Relaxed point defects in Ca2HfO4 (Pbam)

Each is one defect in a periodic cell, named by the atoms that it adds and removes. Nearby atoms may have rearranged, and its site needn't be the most stable one. Unless it was free, the lattice is the bulk crystal's, which may come from another functional.

P in place of one O atom (Ca24Hf12O47P, charge -1), loosely relaxed in r2SCAN:
84
Lattice="5.7093 0 9.7891 -5.7093 0 9.7891 5.7093 -9.8473 0" pbc="T T T"
Hf 5.744 -9.818 1.628
O 4.946 -7.926 1.63
Hf 2.844 -4.941 1.629
O 0.817 -1.86 1.629
Ca 2.51 -1.746 3.241
O 7.027 -9.355 3.261
Ca 3.258 -8.013 3.258
O 4.102 -5.43 3.272
O 1.538 -4.532 3.26
O -1.239 -0.354 3.259
Hf 5.746 -9.819 4.898
O 4.938 -7.94 4.904
O 2.061 -6.834 4.901
Hf 2.81 -4.942 4.911
O 3.586 -3.031 4.911
O 0.786 -1.882 4.86
O 7.003 -9.414 6.524
Ca 3.233 -8.1 6.507
Ca 0.375 -6.691 6.528
Ca 6.085 -6.693 6.52
O 4.148 -5.364 6.483
O 1.534 -4.496 6.502
Ca -0.394 -3.133 6.493
Ca 2.449 -1.789 6.486
O -1.305 -0.438 6.49
Ca 5.317 -3.134 6.554
O 4.924 -7.933 8.124
O 2.099 -6.871 8.101
O 7.77 -6.833 8.148
O 3.645 -3.052 8.125
O -2.123 -3.031 8.138
O 0.761 -1.884 8.083
Hf 5.682 -9.844 8.161
Hf 2.881 -4.975 8.153
O 1.5 -4.653 9.646
Ca -0.417 -3.343 9.62
Ca 2.614 -1.596 9.567
O 6.981 -9.332 9.734
O 1.319 -9.355 9.787
Ca 3.261 -7.993 9.8
Ca 8.967 -8.014 9.791
Ca 0.416 -6.749 9.774
Ca 6.079 -6.7 9.781
O -1.604 -5.431 9.778
O 4.101 -5.358 9.77
O 7.246 -4.53 9.789
Ca 5.354 -3.194 9.791
Ca -3.198 -1.747 9.807
O 4.469 -0.355 9.789
O -1.32 -0.343 9.78
Hf 5.726 -9.808 11.421
O 4.946 -7.912 11.419
O 7.762 -6.844 11.418
O 2.076 -6.741 11.418
Hf 2.658 -4.727 11.422
O -2.131 -3.067 11.42
O 3.813 -3.072 11.419
P 0.981 -2.219 11.417
Ca 3.26 -7.992 13.037
Ca 5.355 -3.196 13.046
O 6.984 -9.332 13.103
Ca 0.416 -6.746 13.063
Ca 6.08 -6.702 13.058
O 4.104 -5.359 13.066
O -1.323 -0.344 13.058
O 1.496 -4.651 13.193
Ca -0.418 -3.341 13.218
Ca 2.615 -1.597 13.268
Hf 5.684 -9.845 14.672
O 4.923 -7.934 14.715
O 2.099 -6.871 14.736
Hf 2.882 -4.975 14.679
O 3.644 -3.053 14.712
O 0.762 -1.884 14.754
O 7.002 -9.414 16.313
Ca 3.232 -8.1 16.331
O 1.538 -4.498 16.336
O -1.303 -0.437 16.347
O 4.144 -5.363 16.353
Ca 2.448 -1.79 16.351
Hf 5.747 -9.819 17.942
O 4.938 -7.941 17.932
Hf 2.812 -4.942 17.931
O 0.787 -1.883 17.977

P in place of one O atom (Ca64Hf32O127P, atomic moments summing to 0.6 μB), relaxed in r2SCAN:
224
Lattice="11.4187 -9.8473 0 11.4187 9.8473 0 0 -9.8473 13.0522" pbc="T T T"
Ca 11.784 -6.658 0
O 9.853 -5.359 -0.001
O 15.574 -5.304 0
O 7.276 -4.488 -0.001
O 12.984 -4.409 0
Ca 5.366 -3.119 0
Ca 11.033 -3.119 0
Ca 16.743 -3.133 0
Ca 2.513 -1.994 0
Ca 8.203 -1.77 -0.001
Ca 19.58 -1.789 0
Ca 13.89 -1.737 0
O 4.58 -0.632 0.001
O 21.511 -0.46 -0.001
O 10.141 -0.436 -0.001
O 15.837 -0.418 0
O 7.044 0.443 0
O 12.718 0.446 -0.001
O 18.413 0.441 0
Ca 8.978 1.768 -0.001
Ca 14.664 1.773 -0.001
Ca 20.357 1.773 -0.001
Ca 3.534 2.286 0.002
Ca 17.514 3.144 0
Ca 6.23 3.191 0
Ca 11.811 3.158 0
O 9.879 4.515 0
O 15.573 4.467 0
O 7.295 5.373 0
O 13.017 5.384 0
Ca 11.028 6.69 -0.001
O 10.611 -7.986 1.641
O 7.779 -6.82 1.634
O 13.482 -6.716 1.643
Hf 8.561 -4.922 1.633
O 9.354 -3.03 1.633
O 15.06 -2.96 1.635
O 20.77 -3.008 1.643
O 12.206 -1.883 1.636
O 17.903 -1.891 1.632
Hf 5.729 -0.027 1.615
Hf 11.428 0.01 1.629
Hf 17.124 0.008 1.636
O 5.015 1.907 1.645
O 10.644 1.907 1.627
O 16.344 1.903 1.635
O 7.818 3.044 1.636
O 13.492 3.015 1.629
Hf 8.589 4.942 1.643
Hf 14.298 4.891 1.642
O 12.16 7.922 1.647
Hf 11.276 -9.926 1.728
Hf 14.238 -4.825 1.66
O 3.661 -3.064 1.657
O 6.539 -1.911 1.656
Ca 14.612 -8.127 3.185
O 15.567 -5.304 3.25
Ca 2.46 -1.76 3.249
O 4.422 -0.442 3.243
O 10.132 -0.431 3.245
O 12.633 -9.421 3.324
Ca 8.92 -8.062 3.286
Ca 6.088 -6.704 3.267
Ca 11.789 -6.724 3.266
Ca 17.498 -6.68 3.265
O 4.146 -5.382 3.277
O 9.853 -5.37 3.264
O 7.27 -4.496 3.265
O 18.702 -4.467 3.258
O 12.977 -4.439 3.281
Ca 5.335 -3.149 3.272
Ca 11.03 -3.135 3.263
Ca 16.738 -3.132 3.27
Ca 8.189 -1.768 3.273
Ca 19.57 -1.8 3.279
Ca 13.887 -1.749 3.279
O 15.831 -0.424 3.269
O 7.02 0.421 3.279
O 12.712 0.449 3.258
O 18.404 0.443 3.27
Ca 8.941 1.776 3.258
Ca 14.657 1.779 3.274
Ca 11.803 3.145 3.264
O 9.865 4.498 3.27
O 12.986 5.343 3.258
Ca 11.037 6.665 3.292
O 10.044 -10.294 3.351
O 12.185 -11.75 4.905
Hf 11.398 -9.849 4.942
O 10.615 -7.95 4.916
O 16.324 -7.95 4.864
O 7.769 -6.819 4.905
O 13.489 -6.817 4.87
O 19.191 -6.814 4.885
Hf 2.848 -4.924 4.899
Hf 8.559 -4.926 4.894
Hf 14.278 -4.923 4.896
Hf 19.977 -4.921 4.903
O 3.625 -3.027 4.887
O 9.341 -3.032 4.894
O 15.049 -3.017 4.904
O 20.758 -3.029 4.908
O 6.483 -1.896 4.899
O 12.194 -1.887 4.894
O 17.898 -1.892 4.905
Hf 5.706 0.007 4.878
Hf 11.41 0.007 4.876
Hf 17.116 0.007 4.907
O 10.63 1.906 4.883
O 16.336 1.901 4.908
O 13.487 3.026 4.903
Ca 11.032 -12.997 6.538
Ca 8.173 -11.62 6.531
Ca 13.885 -11.623 6.521
O 15.825 -10.278 6.516
O 6.987 -9.399 6.532
O 12.696 -9.405 6.541
Ca 8.934 -8.068 6.542
Ca 14.647 -8.072 6.501
Ca 6.081 -6.704 6.534
Ca 11.795 -6.7 6.524
Ca 17.5 -6.704 6.518
O 4.143 -5.359 6.53
O 9.849 -5.363 6.526
O 15.563 -5.358 6.522
O 21.268 -5.361 6.525
O 1.559 -4.491 6.529
O 7.267 -4.487 6.527
O 12.977 -4.491 6.523
O 18.685 -4.486 6.525
Ca 11.032 -3.151 6.512
Ca 5.319 -3.143 6.521
Ca 16.738 -3.141 6.53
Ca 8.173 -1.773 6.521
Ca 13.884 -1.775 6.531
O 10.103 -0.433 6.477
O 15.825 -0.43 6.535
O 6.987 0.448 6.52
O 12.695 0.442 6.509
Ca 8.933 1.779 6.508
Ca 11.795 3.148 6.527
O 10.104 -10.281 6.571
Ca 14.646 1.776 6.551
Hf 17.116 -9.841 8.144
O 16.337 -7.946 8.144
O 13.488 -6.822 8.149
O 19.187 -6.818 8.146
Hf 8.558 -4.922 8.148
O 3.63 -3.018 8.148
O 9.339 -3.031 8.142
O 6.478 -1.893 8.147
O 12.184 -1.904 8.145
Hf 11.397 -0.002 8.108
O 10.614 1.897 8.134
O 9.342 -12.878 8.157
O 6.483 -11.743 8.153
O 12.194 -11.734 8.158
Hf 5.706 -9.84 8.174
Hf 11.41 -9.84 8.175
O 4.905 -7.95 8.188
O 10.631 -7.942 8.167
O 2.07 -6.817 8.182
O 7.772 -6.815 8.166
Hf 2.859 -4.924 8.156
Hf 14.267 -4.924 8.153
Hf 19.977 -4.925 8.157
O 15.043 -3.026 8.165
O 10.041 -0.447 9.697
O 12.63 0.426 9.724
Ca 11.788 -16.573 9.785
O 9.853 -15.217 9.787
O 12.977 -14.286 9.771
Ca 11.031 -12.982 9.788
Ca 8.189 -11.615 9.779
Ca 13.888 -11.596 9.773
O 4.422 -10.289 9.809
O 10.131 -10.278 9.805
O 15.831 -10.271 9.783
O 7.02 -9.426 9.774
O 12.712 -9.398 9.793
O 18.403 -9.405 9.782
Ca 8.941 -8.072 9.793
Ca 14.658 -8.069 9.778
Ca 20.337 -8.062 9.764
Ca 6.079 -6.681 9.787
Ca 11.803 -6.703 9.787
Ca 17.506 -6.703 9.784
O 15.565 -5.381 9.775
O 4.148 -5.304 9.803
O 9.864 -5.35 9.782
O 7.283 -4.467 9.793
O 12.985 -4.505 9.794
O 18.689 -4.495 9.786
Ca 11.037 -3.184 9.758
Ca 5.319 -3.133 9.782
Ca 16.753 -3.148 9.779
Ca 8.151 -1.802 9.772
Ca 13.877 -1.759 9.803
Ca 3.192 -8.13 9.869
Hf 11.271 -0.083 11.322
O 13.482 -16.564 11.409
Hf 8.561 -14.769 11.418
Hf 14.238 -14.673 11.393
O 9.354 -12.878 11.418
O 15.06 -12.808 11.417
O 6.538 -11.758 11.396
O 12.206 -11.731 11.416
O 17.903 -11.739 11.42
Hf 5.729 -9.874 11.438
Hf 11.428 -9.837 11.423
Hf 17.124 -9.84 11.416
O 22.028 -7.988 11.408
O 5.015 -7.94 11.408
O 10.644 -7.94 11.424
O 16.344 -7.945 11.416
O 7.818 -6.803 11.416
O 13.492 -6.832 11.422
O 19.198 -6.819 11.417
Hf 14.298 -4.956 11.409
Hf 8.589 -4.906 11.409
O 15.078 -3.064 11.395
O 9.351 -3.008 11.408
O 12.157 -1.928 11.402
P 1.663 -9.31 13.045

Cr in place of one Hf atom (Ca24CrHf11O48, charge +2), loosely relaxed in r2SCAN:
84
Lattice="5.7093 0 9.7891 -5.7093 0 9.7891 5.7093 -9.8473 0" pbc="T T T"
Cr 5.974 -9.736 1.628
O 5.02 -8.262 1.631
Hf 2.872 -4.925 1.632
O 0.632 -1.614 1.631
O 6.929 -9.379 3.004
O 4.168 -5.371 3.24
O 1.575 -4.441 3.242
Ca 3.233 -8.129 3.264
Ca 2.523 -1.812 3.28
O -1.251 -0.456 3.257
O 4.951 -7.959 4.849
O 0.818 -1.852 4.844
O 2.091 -6.823 4.876
Hf 2.868 -4.927 4.892
O 3.655 -3.028 4.886
Hf -0.123 -0.045 4.939
O 6.973 -9.403 6.506
Ca 3.225 -8.049 6.529
Ca 0.388 -6.714 6.524
Ca 6.097 -6.714 6.528
O 4.15 -5.368 6.514
O 1.579 -4.483 6.513
Ca -0.372 -3.171 6.531
Ca 5.338 -3.171 6.52
Ca 2.457 -1.787 6.522
O -1.323 -0.431 6.505
O 4.94 -7.938 8.149
Hf 2.865 -4.917 8.148
Hf 5.734 -9.827 8.17
O 2.075 -6.826 8.174
O 7.8 -6.823 8.175
O -2.054 -3.028 8.167
O 3.654 -3.023 8.156
O 0.776 -1.886 8.153
O 6.993 -9.418 9.785
Ca 8.942 -8.128 9.788
Ca 3.317 -7.978 9.796
Ca 0.405 -6.656 9.766
Ca 6.125 -6.664 9.793
O -1.542 -5.371 9.812
O 4.137 -5.381 9.787
O 1.57 -4.49 9.781
O 7.284 -4.441 9.81
Ca -0.354 -3.155 9.79
Ca 5.299 -3.105 9.782
Ca -3.185 -1.812 9.771
Ca 2.482 -1.761 9.801
O 4.463 -0.455 9.801
O -1.326 -0.387 9.785
O 1.223 -9.378 10.045
Hf 5.685 -9.844 11.42
O 4.968 -7.919 11.421
O 2.048 -6.821 11.421
O 7.847 -6.839 11.42
Hf 2.862 -4.917 11.421
O -2.092 -3.001 11.421
O 3.642 -3.036 11.421
O 0.772 -1.883 11.421
Ca 3.316 -7.978 13.046
Ca 6.125 -6.664 13.048
Ca 2.482 -1.762 13.04
O 6.992 -9.418 13.056
Ca 0.404 -6.657 13.075
O 4.137 -5.381 13.054
O 1.57 -4.49 13.061
Ca -0.354 -3.155 13.051
Ca 5.299 -3.104 13.06
O -1.326 -0.387 13.057
Hf 5.734 -9.828 14.67
O 4.94 -7.938 14.693
O 2.074 -6.827 14.668
Hf 2.865 -4.917 14.693
O 3.653 -3.023 14.685
O 0.776 -1.886 14.689
O 6.973 -9.403 16.336
Ca 3.225 -8.05 16.313
O 4.151 -5.368 16.327
O 1.579 -4.483 16.328
Ca 2.458 -1.787 16.319
O -1.323 -0.431 16.337
Hf 2.868 -4.926 17.949
Hf -0.121 -0.044 17.902
O 4.951 -7.96 17.993
O 0.818 -1.852 17.997

Cr in place of one Hf atom (Ca24CrHf11O48, charge -2, atomic moments summing to 3.5 μB), loosely relaxed in r2SCAN:
84
Lattice="5.7093 0 9.7891 -5.7093 0 9.7891 5.7093 -9.8473 0" pbc="T T T"
Cr 5.709 -9.846 1.631
O 4.925 -7.976 1.629
Hf 2.855 -4.923 1.63
O 0.784 -1.869 1.633
Ca 3.278 -8.139 3.246
O 4.156 -5.345 3.261
O 1.554 -4.502 3.261
Ca 2.44 -1.697 3.253
O -1.36 -0.46 3.439
O 7.126 -9.38 3.502
Hf 5.719 -9.846 4.853
O 4.931 -7.934 4.924
O 2.086 -6.823 4.886
Hf 2.855 -4.923 4.886
O 3.626 -3.023 4.888
O 0.781 -1.917 4.928
Ca 3.235 -8.094 6.526
Ca 0.386 -6.702 6.522
Ca 6.094 -6.704 6.53
O 4.151 -5.35 6.52
O 1.558 -4.5 6.521
Ca -0.386 -3.141 6.529
Ca 5.325 -3.141 6.521
Ca 2.476 -1.747 6.531
O 7.011 -9.41 6.6
O -1.306 -0.433 6.589
O 2.081 -6.815 8.142
O 3.627 -3.039 8.136
Hf -0.005 0 8.145
O 4.931 -7.938 8.169
O 7.792 -6.822 8.162
Hf 2.855 -4.926 8.157
O -2.086 -3.022 8.165
O 0.768 -1.909 8.168
O 4.293 -0.464 9.549
O 1.36 -9.384 9.612
O 6.988 -9.41 9.805
Ca 3.236 -8.079 9.787
Ca 8.978 -8.147 9.798
Ca 0.382 -6.784 9.804
Ca 6.107 -6.7 9.792
O 4.144 -5.355 9.789
O -1.554 -5.343 9.789
O 1.566 -4.491 9.788
O 7.262 -4.498 9.79
Ca -0.401 -3.148 9.794
Ca 5.32 -3.06 9.801
Ca 2.459 -1.779 9.779
Ca -3.277 -1.704 9.805
O -1.291 -0.434 9.809
Hf 5.709 -9.845 11.422
O 4.941 -7.939 11.419
O 2.09 -6.821 11.421
O 7.792 -6.823 11.418
Hf 2.855 -4.922 11.422
O -2.083 -3.022 11.421
O 3.619 -3.024 11.419
O 0.769 -1.905 11.42
O 7.004 -9.411 13.031
Ca 0.388 -6.784 13.038
Ca 6.111 -6.698 13.046
Ca -0.397 -3.144 13.047
Ca 5.326 -3.06 13.036
O -1.28 -0.435 13.035
Ca 3.252 -8.065 13.06
O 4.146 -5.354 13.052
O 1.564 -4.49 13.051
Ca 2.473 -1.766 13.054
Hf 5.716 -9.844 14.692
O 4.941 -7.935 14.673
O 2.082 -6.805 14.703
Hf 2.855 -4.918 14.68
O 3.628 -3.029 14.698
O 0.778 -1.907 14.67
O -1.3 -0.434 16.239
O 7.014 -9.411 16.25
Ca 3.233 -8.097 16.308
O 4.15 -5.343 16.318
O 1.56 -4.495 16.319
Ca 2.474 -1.75 16.313
O 4.929 -7.928 17.912
O 0.779 -1.912 17.916
Hf 2.854 -4.923 17.955
Hf -0.009 0.001 17.988

Cr in place of one Hf atom (Ca24CrHf11O48, charge +1, atomic moments summing to 0.9 μB), loosely relaxed in r2SCAN:
84
Lattice="5.7093 0 9.7891 -5.7093 0 9.7891 5.7093 -9.8473 0" pbc="T T T"
Cr 5.89 -9.769 1.634
O 5.001 -8.243 1.632
Hf 2.862 -4.919 1.631
O 0.616 -1.639 1.631
O 6.964 -9.378 3.07
O 4.162 -5.36 3.24
O 1.566 -4.448 3.245
Ca 3.232 -8.127 3.267
Ca 2.5 -1.762 3.269
O -1.27 -0.448 3.287
O 4.949 -7.941 4.861
O 2.087 -6.815 4.876
Hf 2.863 -4.918 4.894
O 3.645 -3.018 4.883
O 0.817 -1.864 4.861
Hf -0.067 -0.018 4.88
O 7.003 -9.396 6.516
Ca 3.24 -8.048 6.523
Ca 0.391 -6.703 6.525
Ca 6.1 -6.704 6.528
O 4.15 -5.36 6.515
O 1.57 -4.484 6.514
Ca -0.372 -3.148 6.53
Ca 5.338 -3.148 6.523
Ca 2.475 -1.763 6.524
O -1.288 -0.423 6.499
Hf 5.733 -9.827 8.148
O 4.936 -7.937 8.154
O 2.076 -6.825 8.171
O 7.796 -6.815 8.176
Hf 2.86 -4.918 8.15
O -2.064 -3.018 8.17
O 3.647 -3.024 8.152
O 0.782 -1.886 8.152
O 6.996 -9.411 9.788
Ca 8.942 -8.127 9.786
Ca 3.272 -8.036 9.8
Ca 0.405 -6.686 9.779
Ca 6.108 -6.677 9.793
O -1.546 -5.361 9.813
O 4.142 -5.359 9.788
O 1.568 -4.484 9.78
O 7.274 -4.448 9.808
Ca -0.368 -3.143 9.79
Ca 5.297 -3.099 9.779
Ca -3.21 -1.762 9.784
Ca 2.479 -1.756 9.795
O -1.305 -0.407 9.783
O 4.436 -0.448 9.763
O 1.254 -9.379 9.983
Hf 5.696 -9.844 11.421
O 4.947 -7.929 11.421
O 2.057 -6.805 11.421
O 7.834 -6.833 11.421
Hf 2.858 -4.911 11.422
O -2.11 -2.992 11.421
O 3.637 -3.022 11.421
O 0.773 -1.888 11.421
Ca 3.273 -8.035 13.043
Ca 6.109 -6.676 13.05
Ca 2.48 -1.755 13.047
O 6.996 -9.412 13.053
Ca 0.405 -6.685 13.063
O 4.143 -5.359 13.054
O 1.566 -4.484 13.062
Ca -0.367 -3.142 13.052
Ca 5.297 -3.098 13.063
O -1.305 -0.406 13.059
Hf 5.734 -9.827 14.696
O 4.937 -7.936 14.688
O 2.076 -6.824 14.671
Hf 2.861 -4.917 14.689
O 3.648 -3.023 14.689
O 0.783 -1.886 14.69
O 7.003 -9.396 16.326
Ca 3.24 -8.049 16.318
O 4.149 -5.359 16.327
O 1.572 -4.484 16.328
Ca 2.476 -1.763 16.317
O -1.287 -0.423 16.343
O 4.949 -7.941 17.98
Hf 2.864 -4.918 17.95
O 0.816 -1.864 17.981
Hf -0.067 -0.018 17.965

Cr in place of one Hf atom (Ca64CrHf31O128, atomic moments summing to 1.8 μB), relaxed in r2SCAN:
224
Lattice="11.4187 -9.8473 0 11.4187 9.8473 0 0 -9.8473 13.0522" pbc="T T T"
Ca 11.822 -6.753 0.01
O 9.866 -5.39 0.015
O 7.277 -4.496 0.003
O 12.985 -4.492 -0.001
Ca 11.047 -3.157 0.001
Ca 5.322 -3.142 -0.001
Ca 16.749 -3.148 -0.001
Ca 8.188 -1.783 0
Ca 19.606 -1.767 0.016
Ca 2.462 -1.733 0.013
O 4.421 -0.431 0
O 15.839 -0.433 0
O 7.002 0.435 0.001
O 18.43 0.43 0.002
O 1.276 0.456 0.046
Ca 20.384 1.745 0.023
Ca 3.236 1.77 0.007
Ca 14.652 1.784 0
Ca 6.091 3.15 -0.001
Ca 17.518 3.144 0.001
Ca 11.793 3.157 0
O 9.855 4.493 0.001
O 15.562 4.497 0.002
O 7.271 5.359 0.001
O 12.973 5.386 0.013
Ca 11.026 6.75 0.017
O 21.61 -0.449 0.106
Cr 11.416 -9.849 1.632
O 10.703 -8.108 1.633
O 7.807 -6.84 1.632
O 13.504 -6.813 1.632
Hf 8.568 -4.929 1.632
Hf 14.275 -4.918 1.631
O 3.613 -3.007 1.631
O 9.353 -3.036 1.631
O 15.058 -3.021 1.631
O 6.491 -1.898 1.632
O 12.205 -1.896 1.632
O 17.909 -1.897 1.631
O 0.719 -1.737 1.632
Hf 5.714 0.002 1.632
Hf 11.419 0 1.632
Hf 17.125 -0.001 1.632
O 4.93 1.897 1.632
O 10.634 1.897 1.632
O 16.348 1.899 1.631
O 7.781 3.021 1.632
O 13.486 3.037 1.632
Hf 8.564 4.918 1.633
Hf 14.271 4.93 1.631
O 9.335 6.814 1.632
O 10.149 -10.303 3.21
O 12.648 -9.396 3.161
Ca 8.958 -8.112 3.25
Ca 14.651 -8.08 3.247
Ca 11.814 -6.751 3.246
O 9.866 -5.386 3.25
Ca 2.456 -1.744 3.241
O 12.972 5.391 3.248
Ca 6.098 -6.705 3.264
Ca 17.509 -6.699 3.265
O 4.143 -5.351 3.261
O 15.567 -5.358 3.263
O 7.277 -4.495 3.262
O 12.984 -4.492 3.263
O 18.689 -4.49 3.265
Ca 11.046 -3.157 3.263
Ca 5.321 -3.143 3.262
Ca 16.748 -3.149 3.264
Ca 8.187 -1.783 3.263
Ca 13.894 -1.772 3.265
Ca 19.603 -1.769 3.255
O 4.409 -0.429 3.262
O 10.128 -0.437 3.266
O 15.837 -0.433 3.263
O 7 0.434 3.264
O 12.71 0.438 3.267
O 18.419 0.431 3.263
Ca 8.944 1.772 3.265
Ca 14.651 1.784 3.263
Ca 11.792 3.158 3.263
O 9.853 4.492 3.264
Ca 11.017 6.753 3.253
Hf 11.4 -9.853 4.83
O 12.211 -11.734 4.878
O 10.63 -7.955 4.88
O 16.342 -7.951 4.892
O 7.786 -6.831 4.89
O 13.491 -6.832 4.883
O 19.201 -6.82 4.896
Hf 2.846 -4.907 4.888
Hf 8.574 -4.938 4.89
Hf 14.272 -4.927 4.891
Hf 19.984 -4.923 4.894
O 3.631 -3.013 4.886
O 9.352 -3.039 4.89
O 15.054 -3.03 4.895
O 20.763 -3.021 4.892
O 6.491 -1.896 4.892
O 12.203 -1.896 4.898
O 17.91 -1.897 4.895
Hf 5.708 0.002 4.895
Hf 11.419 0.001 4.904
Hf 17.126 -0.001 4.897
O 10.634 1.896 4.898
O 16.344 1.897 4.893
O 13.486 3.041 4.89
Ca 11.037 -12.989 6.519
Ca 8.182 -11.623 6.527
Ca 13.891 -11.615 6.517
O 10.127 -10.285 6.5
O 15.838 -10.282 6.527
O 6.999 -9.411 6.526
O 12.707 -9.408 6.497
Ca 8.945 -8.075 6.521
Ca 14.653 -8.072 6.525
Ca 6.09 -6.698 6.524
Ca 11.801 -6.708 6.516
Ca 17.51 -6.7 6.527
O 4.141 -5.352 6.518
O 9.858 -5.365 6.527
O 15.563 -5.364 6.526
O 21.275 -5.359 6.526
O 1.562 -4.48 6.525
O 7.279 -4.491 6.52
O 12.982 -4.492 6.523
O 18.693 -4.487 6.529
Ca 5.328 -3.147 6.523
Ca 11.04 -3.148 6.53
Ca 16.746 -3.15 6.526
Ca 8.185 -1.781 6.523
Ca 13.891 -1.774 6.53
O 10.127 -0.438 6.536
O 15.836 -0.436 6.527
O 6.999 0.438 6.524
O 12.708 0.439 6.537
Ca 8.946 1.774 6.532
Ca 14.652 1.781 6.524
Ca 11.798 3.147 6.529
O 12.203 -11.742 8.148
Hf 11.422 -9.845 8.133
O 10.635 -7.952 8.149
O 9.349 -12.877 8.157
O 6.493 -11.745 8.159
Hf 5.71 -9.847 8.158
Hf 17.129 -9.847 8.158
O 16.346 -7.95 8.159
O 4.927 -7.949 8.156
O 2.071 -6.817 8.158
O 7.782 -6.819 8.157
O 13.49 -6.82 8.156
O 19.201 -6.822 8.161
Hf 2.854 -4.92 8.156
Hf 8.567 -4.924 8.158
Hf 14.272 -4.923 8.157
Hf 19.985 -4.926 8.159
O 3.638 -3.025 8.155
O 9.348 -3.027 8.159
O 15.056 -3.028 8.159
O 6.493 -1.896 8.156
O 12.203 -1.895 8.167
Hf 11.416 -0.002 8.182
O 10.636 1.895 8.168
Ca 11.801 -16.552 9.797
O 9.858 -15.214 9.791
O 12.983 -14.334 9.789
Ca 11.04 -12.994 9.786
Ca 8.187 -11.628 9.791
Ca 13.892 -11.621 9.784
O 4.421 -10.283 9.789
O 10.13 -10.285 9.778
O 15.84 -10.284 9.791
O 7.003 -9.41 9.788
O 12.711 -9.408 9.778
O 18.419 -9.412 9.789
Ca 3.237 -8.071 9.789
Ca 8.947 -8.073 9.785
Ca 14.654 -8.066 9.792
Ca 20.367 -8.08 9.798
Ca 6.093 -6.697 9.79
Ca 11.799 -6.699 9.786
Ca 17.511 -6.7 9.793
O 4.146 -5.36 9.787
O 9.857 -5.355 9.792
O 15.56 -5.356 9.795
O 7.276 -4.483 9.79
O 12.981 -4.481 9.789
O 18.698 -4.494 9.798
Ca 5.329 -3.147 9.788
Ca 11.038 -3.138 9.799
Ca 16.748 -3.148 9.791
Ca 8.185 -1.774 9.79
Ca 13.894 -1.772 9.794
O 10.132 -0.438 9.817
O 12.711 0.438 9.814
O 13.493 -16.672 11.422
Hf 8.574 -14.787 11.427
Hf 14.274 -14.771 11.422
O 9.353 -12.888 11.426
O 15.056 -12.874 11.419
O 6.495 -11.744 11.422
O 12.204 -11.743 11.418
O 17.915 -11.743 11.424
Hf 5.713 -9.846 11.419
Hf 11.42 -9.847 11.412
Hf 17.13 -9.848 11.421
O 4.929 -7.95 11.42
O 10.636 -7.951 11.417
O 16.348 -7.951 11.423
O 22.046 -7.96 11.438
O 7.785 -6.816 11.42
O 13.487 -6.807 11.425
O 19.208 -6.833 11.43
Hf 8.567 -4.92 11.425
Hf 14.265 -4.908 11.425
O 9.347 -3.014 11.433
O 15.052 -3.015 11.426
O 12.208 -1.893 11.435
Hf 11.442 0.007 11.487
O 10.129 -10.284 13.049
O 12.711 -9.409 13.049
O 15.568 -15.204 13.051
Ca 13.894 -11.618 13.051
Ca 8.945 -8.075 13.05
